Relaxed crystal structures

Dy2Tl (Pmmn), relaxed in r2SCAN:
{"group": "Pmmn", "origin": 2, "cell": {"a": 5.389, "b": 6.694, "c": 9.238}, "sites": [["Dy", "2a", 0.25, 0.25, 0.0779], ["Dy", "2b", 0.25, 0.75, 0.4081], ["Dy", "4e", 0.25, 0.5126, 0.7421], ["Tl", "2a", 0.25, 0.25, 0.4161], ["Tl", "2b", 0.25, 0.75, 0.0784]]}

Ni2Si (P63/mmc), relaxed in PBEsol:
{"group": "P6_3/mmc", "cell": {"a": 3.869, "c": 4.916}, "sites": [["Ni", "2a", 0, 0, 0], ["Ni", "2c", "1/3", "2/3", 0.25], ["Si", "2d", "1/3", "2/3", 0.75]]}
